Relaxed structures from a DFT study of F on O's site next to Si on Hf's site in HfO2 (P21/c)

They can include metastable forms and reference structures, such as a clean host or a free molecule. Learned potentials proposed many of the starting structures, and made any amorphous part.

A periodic cell (FHf47O95Si, charge +1), relaxed in r2SCAN:
144
Lattice="-4.2421 10.3633 -5.2226 4.2421 10.3633 5.2226 11.0983 -5.1817 -5.2226" pbc="T T T"
Hf 7.722 7.59 -9
O 6.105 6.678 -8.179
O 6.696 9.145 -7.734
O 6.631 4.271 -7.394
O 8.471 1.731 -7.021
O 3.408 6.864 -7.038
F 8.473 6.918 -7.021
Hf 5.157 7.912 -6.795
Hf 5.094 2.832 -6.726
Hf -0.022 7.992 -6.742
Hf 7.295 0.223 -6.296
Hf 2.2 5.402 -6.309
Hf 2.22 10.539 -6.287
Hf 7.317 10.577 -6.321
O 9.018 -0.86 -6.032
O 3.899 4.266 -5.965
O 8.817 4.316 -6.002
O -1.209 9.478 -6.003
O 3.933 9.459 -6.024
O 9.028 9.47 -6.015
Si 7.232 4.995 -5.869
O 5.928 6.261 -5.559
O 10.878 -3.846 -5.414
O 5.735 1.356 -5.313
O 10.844 1.352 -5.339
O 0.637 6.514 -5.329
O 10.815 6.521 -5.344
O 0.635 11.689 -5.319
O 5.765 11.672 -5.332
O 10.856 11.694 -5.342
O 6.22 8.923 -5.131
O 1.11 9.029 -5.097
O 6.315 3.836 -5.012
O 7.976 5.914 -4.514
O 8.055 0.878 -4.412
O 2.963 6.083 -4.423
O 2.952 11.216 -4.398
O 8.058 11.214 -4.401
O -2.171 11.26 -4.408
Hf 4.671 10.119 -4.15
Hf 9.764 -0.211 -4.126
Hf 4.617 4.953 -4.109
Hf 9.773 4.962 -4.112
Hf -0.465 10.164 -4.13
Hf 9.776 10.155 -4.133
Hf 9.793 15.415 -4.072
Hf 6.909 7.513 -3.751
Hf 11.977 2.377 -3.699
Hf 1.749 7.568 -3.687
Hf 11.98 7.557 -3.703
Hf 1.777 12.729 -3.706
Hf 6.905 12.74 -3.689
Hf 12.022 12.719 -3.706
Hf 6.893 2.324 -3.623
O 8.615 8.587 -3.459
O 8.558 -1.668 -3.395
O 3.473 3.46 -3.391
O 8.599 3.458 -3.38
O -1.651 8.669 -3.388
O 3.465 8.655 -3.403
O -1.637 13.836 -3.372
O 3.488 13.825 -3.417
O 8.674 13.828 -3.393
O 5.314 6.456 -2.804
O 5.306 1.234 -2.697
O 10.414 1.273 -2.724
O 10.402 6.437 -2.736
O 0.163 6.464 -2.715
O 0.178 11.638 -2.715
O 5.323 11.622 -2.736
O 10.429 11.681 -2.724
O 5.306 16.803 -2.716
O 5.788 -1.272 -2.488
O 0.675 3.941 -2.51
O 5.774 3.919 -2.466
O 10.919 3.929 -2.49
O 0.66 9.119 -2.484
O 5.81 9.095 -2.517
O 10.887 9.133 -2.502
O 0.69 14.291 -2.486
O 5.814 14.29 -2.496
O 7.636 6.862 -1.855
O 2.501 1.703 -1.813
O 7.635 1.702 -1.767
O 12.728 1.716 -1.802
O 2.513 6.889 -1.815
O 12.713 6.92 -1.813
O 2.499 12.091 -1.798
O 7.634 12.09 -1.804
O 2.506 17.269 -1.813
Hf -0.903 2.82 -1.548
Hf 4.216 2.797 -1.497
Hf 9.356 2.804 -1.5
Hf -0.944 8.017 -1.515
Hf 4.227 7.999 -1.536
Hf 9.331 7.983 -1.525
Hf -0.834 13.211 -1.517
Hf 4.23 13.174 -1.527
Hf 1.327 0.215 -1.094
Hf 1.314 5.418 -1.093
Hf 6.449 5.389 -1.09
Hf 11.567 5.4 -1.078
Hf 1.323 10.591 -1.094
Hf 6.437 10.581 -1.105
Hf 1.336 15.777 -1.104
O 3.019 4.292 -0.787
O 8.161 4.302 -0.79
O 13.287 4.334 -0.785
O 3.022 9.478 -0.801
O 8.153 9.483 -0.821
O 3.054 14.688 -0.809
O 4.874 6.51 -0.146
O 9.979 6.52 -0.116
O 4.863 11.693 -0.13
O 5.351 3.846 0.131
O 10.486 3.84 0.123
O 0.229 3.855 0.091
O 0.149 9.047 0.097
O 5.348 9.033 0.113
O 10.465 9.039 0.115
O 0.257 14.217 0.105
O 5.361 14.211 0.115
O 0.232 19.408 0.214
O 2.058 6.06 0.804
O 7.187 6.062 0.798
O 12.284 6.058 0.805
O 2.04 11.225 0.806
O 7.182 11.238 0.792
O 2.076 16.442 0.798
Hf 3.774 4.965 1.087
Hf 8.908 4.969 1.092
Hf 3.775 10.143 1.088
Hf 8.891 10.147 1.091
Hf 3.799 15.33 1.086
Hf 5.998 7.555 1.515
Hf 11.118 7.569 1.532
Hf 5.998 12.726 1.513
O 2.59 8.651 1.816
O 7.709 8.655 1.812
O 2.596 13.835 1.787
O 4.432 6.439 2.486
O 4.428 11.626 2.463
O 4.904 9.102 2.751
Hf 3.332 8.008 3.727

A periodic cell (FHf47O95Si, net moment 1 μB), relaxed in r2SCAN:
144
Lattice="-4.2421 10.3633 -5.2226 4.2421 10.3633 5.2226 11.0983 -5.1817 -5.2226" pbc="T T T"
Hf 7.701 7.559 -8.959
O 6.111 6.575 -8.083
O 6.621 3.858 -7.776
O 6.696 9.115 -7.725
O 8.478 1.719 -7.02
O 3.372 6.896 -7.013
F 8.537 6.973 -7.02
Hf 5.098 2.832 -6.787
Hf 5.15 7.912 -6.74
Hf -0.012 7.993 -6.744
Hf 7.296 0.216 -6.305
Hf 2.202 5.392 -6.306
Hf 2.216 10.551 -6.299
Hf 7.313 10.573 -6.315
O 9.029 -0.862 -6.036
O 3.944 4.312 -5.998
O 8.941 4.26 -5.964
O -1.188 9.503 -6.027
O 3.936 9.475 -6.028
O 9.052 9.495 -6.045
Si 7.455 5.015 -5.829
O 10.872 -3.848 -5.382
O 10.855 1.333 -5.335
O 5.743 1.389 -5.319
O 0.627 6.518 -5.335
O 10.822 6.519 -5.337
O 0.635 11.693 -5.331
O 5.743 11.694 -5.335
O 10.844 11.709 -5.322
O 5.602 6.581 -5.204
O 6.366 3.9 -5.114
O 1.117 9.028 -5.1
O 6.273 9.04 -5.12
O 7.985 5.938 -4.473
O 8.054 0.873 -4.411
O 2.891 6.013 -4.367
O -2.184 11.237 -4.394
O 2.944 11.215 -4.403
O 8.055 11.22 -4.408
Hf 4.666 10.124 -4.151
Hf 9.76 -0.226 -4.121
Hf 4.642 5.01 -4.123
Hf 9.83 4.952 -4.082
Hf 9.763 10.133 -4.131
Hf -0.47 10.154 -4.132
Hf 9.809 15.351 -4.089
Hf 6.89 2.35 -3.659
Hf 11.993 2.361 -3.694
Hf 6.83 7.545 -3.713
Hf 1.754 7.564 -3.69
Hf 11.989 7.561 -3.693
Hf 1.773 12.729 -3.712
Hf 6.872 12.732 -3.7
Hf 11.956 12.766 -3.685
O 8.607 8.58 -3.464
O 8.567 -1.688 -3.407
O 3.491 3.444 -3.419
O 8.609 3.464 -3.394
O -1.635 8.642 -3.406
O 3.481 8.627 -3.413
O -1.624 13.816 -3.4
O 3.488 13.814 -3.428
O 8.548 13.854 -3.421
O 5.311 1.243 -2.714
O 10.415 1.258 -2.722
O 0.173 6.449 -2.716
O 5.282 6.429 -2.66
O 10.416 6.426 -2.719
O 0.182 11.632 -2.719
O 5.296 11.608 -2.726
O 10.404 11.581 -2.713
O 5.301 16.8 -2.717
O 5.79 -1.261 -2.492
O 0.68 3.936 -2.502
O 5.8 3.923 -2.51
O 10.927 3.923 -2.488
O 0.668 9.115 -2.487
O 5.802 9.087 -2.513
O 10.903 9.088 -2.497
O 0.706 14.303 -2.495
O 5.793 14.288 -2.492
O 2.503 1.725 -1.801
O 7.624 1.714 -1.788
O 12.728 1.731 -1.798
O 2.482 6.922 -1.778
O 7.625 6.87 -1.838
O 12.726 6.913 -1.803
O 2.487 12.101 -1.794
O 7.616 12.083 -1.815
O 2.503 17.288 -1.802
Hf -0.892 2.812 -1.536
Hf 4.223 2.802 -1.527
Hf 9.346 2.809 -1.505
Hf -0.903 7.963 -1.534
Hf 4.217 7.987 -1.511
Hf 9.324 7.978 -1.531
Hf -0.807 13.226 -1.524
Hf 4.223 13.172 -1.524
Hf 1.327 0.213 -1.098
Hf 1.325 5.398 -1.087
Hf 6.433 5.393 -1.076
Hf 11.575 5.401 -1.057
Hf 1.323 10.586 -1.091
Hf 6.437 10.584 -1.101
Hf 1.341 15.795 -1.073
O 3.048 4.316 -0.808
O 8.156 4.308 -0.801
O 13.286 4.324 -0.797
O 3.039 9.508 -0.814
O 8.16 9.495 -0.829
O 3.055 14.693 -0.819
O 4.86 6.519 -0.089
O 9.977 6.524 -0.112
O 4.863 11.696 -0.122
O 0.238 3.838 0.107
O 5.358 3.844 0.115
O 10.467 3.848 0.114
O 0.207 9.034 0.112
O 5.355 9.03 0.103
O 10.464 9.044 0.115
O 0.266 14.216 0.108
O 5.357 14.205 0.11
O 0.265 19.405 0.095
O 2.058 6.034 0.821
O 7.182 6.056 0.81
O 12.287 6.05 0.818
O 2.043 11.218 0.815
O 7.176 11.227 0.797
O 2.068 16.417 0.814
Hf 3.782 4.961 1.095
Hf 8.904 4.97 1.091
Hf 3.785 10.152 1.083
Hf 8.897 10.15 1.084
Hf 3.784 15.336 1.082
Hf 5.997 7.561 1.524
Hf 11.127 7.562 1.535
Hf 6.011 12.741 1.517
O 2.609 8.638 1.794
O 7.723 8.648 1.797
O 2.613 13.816 1.787
O 4.431 6.439 2.51
O 4.433 11.625 2.479
O 4.921 9.113 2.712
Hf 3.35 8.001 3.707

A periodic cell (FHf47O95Si, charge -1), relaxed in r2SCAN:
144
Lattice="-4.2421 10.3633 -5.2226 4.2421 10.3633 5.2226 11.0983 -5.1817 -5.2226" pbc="T T T"
Hf 7.716 7.537 -8.907
O 6.031 6.585 -8.142
F 6.608 3.786 -7.852
O 6.675 9.124 -7.716
O 8.46 1.794 -7.01
O 3.353 6.917 -7.026
O 8.517 6.924 -6.992
Hf 5.055 2.812 -6.69
Hf 5.136 7.922 -6.731
Hf -0.022 7.995 -6.745
Hf 7.309 0.225 -6.323
Hf 2.187 5.414 -6.309
Hf 2.22 10.568 -6.307
Hf 7.306 10.584 -6.31
Si 7.801 5.54 -6.197
O 9.044 -0.847 -6.051
O 9.214 4.485 -6.069
O 3.877 4.329 -6.038
O -1.19 9.5 -6.027
O 3.937 9.484 -6.029
O 9.056 9.531 -6.037
O 10.872 -3.855 -5.396
O 5.715 1.247 -5.367
O 10.851 1.348 -5.336
O 0.596 6.523 -5.336
O 10.893 6.551 -5.32
O 0.637 11.694 -5.337
O 5.741 11.718 -5.336
O 10.873 11.705 -5.344
O 5.533 6.671 -5.153
O 1.121 9.027 -5.107
O 6.29 9.082 -5.109
O 6.042 3.68 -5.025
O 8.115 6.111 -4.516
O 8.05 0.883 -4.433
O 2.876 6.016 -4.389
O -2.176 11.232 -4.411
O 2.945 11.219 -4.407
O 8.068 11.267 -4.407
Hf 4.686 4.984 -4.159
Hf 9.734 15.396 -4.162
Hf 9.757 -0.223 -4.124
Hf 9.818 4.969 -4.107
Hf 4.67 10.129 -4.148
Hf -0.456 10.156 -4.132
Hf 9.764 10.151 -4.129
Hf 6.855 2.365 -3.702
Hf 11.998 2.369 -3.692
Hf 6.835 7.544 -3.715
Hf 1.764 7.553 -3.697
Hf 12.003 7.573 -3.702
Hf 1.768 12.729 -3.707
Hf 12.023 12.696 -3.747
Hf 6.885 12.759 -3.698
O 8.542 -1.668 -3.417
O 3.464 3.475 -3.394
O 8.59 3.483 -3.448
O -1.626 8.631 -3.433
O 3.48 8.634 -3.412
O 8.587 8.658 -3.423
O -1.634 13.826 -3.4
O 3.487 13.813 -3.432
O 8.579 13.88 -3.383
O 5.3 1.253 -2.729
O 10.413 1.265 -2.725
O 0.177 6.446 -2.717
O 10.431 6.448 -2.725
O 0.196 11.627 -2.723
O 5.319 11.616 -2.732
O 10.432 11.623 -2.735
O 5.286 16.81 -2.727
O 5.295 6.42 -2.647
O 5.784 -1.251 -2.499
O 0.687 3.934 -2.496
O 5.803 3.925 -2.464
O 10.91 3.929 -2.492
O 0.683 9.115 -2.494
O 5.79 9.094 -2.503
O 10.911 9.105 -2.502
O 0.7 14.292 -2.5
O 5.786 14.297 -2.501
O 2.509 1.72 -1.802
O 7.621 1.725 -1.789
O 12.728 1.749 -1.787
O 2.485 6.917 -1.78
O 7.636 6.862 -1.847
O 12.731 6.922 -1.802
O 2.505 12.09 -1.8
O 7.609 12.097 -1.777
O 2.49 17.281 -1.787
Hf -0.882 2.815 -1.53
Hf 4.225 2.819 -1.527
Hf 9.331 2.81 -1.525
Hf -0.883 8.004 -1.525
Hf 4.219 7.979 -1.516
Hf 9.32 7.993 -1.538
Hf -0.865 13.195 -1.516
Hf 4.228 13.168 -1.53
Hf 1.333 0.219 -1.096
Hf 1.319 5.4 -1.078
Hf 6.428 5.397 -1.077
Hf 11.535 5.418 -1.098
Hf 1.329 10.585 -1.083
Hf 6.427 10.572 -1.093
Hf 1.331 15.755 -1.098
O 3.039 4.316 -0.794
O 8.162 4.313 -0.807
O 13.271 4.346 -0.824
O 3.054 9.509 -0.812
O 8.132 9.469 -0.806
O 3.059 14.683 -0.823
O 4.856 6.52 -0.083
O 9.954 6.517 -0.125
O 4.869 11.692 -0.127
O 0.235 3.839 0.119
O 5.352 3.845 0.126
O 10.479 3.858 0.111
O 0.291 9.029 0.144
O 5.361 9.026 0.112
O 10.466 9.018 0.1
O 0.261 14.235 0.117
O 5.354 14.199 0.108
O 0.242 19.401 0.124
O 2.056 6.039 0.824
O 7.176 6.051 0.818
O 12.256 6.068 0.78
O 2.076 11.23 0.821
O 7.179 11.226 0.805
O 2.077 16.382 0.816
Hf 3.778 4.956 1.1
Hf 8.902 4.971 1.085
Hf 8.9 10.141 1.082
Hf 3.792 10.152 1.086
Hf 3.816 15.323 1.085
Hf 5.994 7.555 1.53
Hf 11.109 7.58 1.529
Hf 6.024 12.742 1.523
O 2.628 8.633 1.8
O 7.715 8.636 1.804
O 2.63 13.819 1.787
O 4.425 6.435 2.51
O 4.443 11.626 2.478
O 4.927 9.11 2.727
Hf 3.352 8.002 3.709
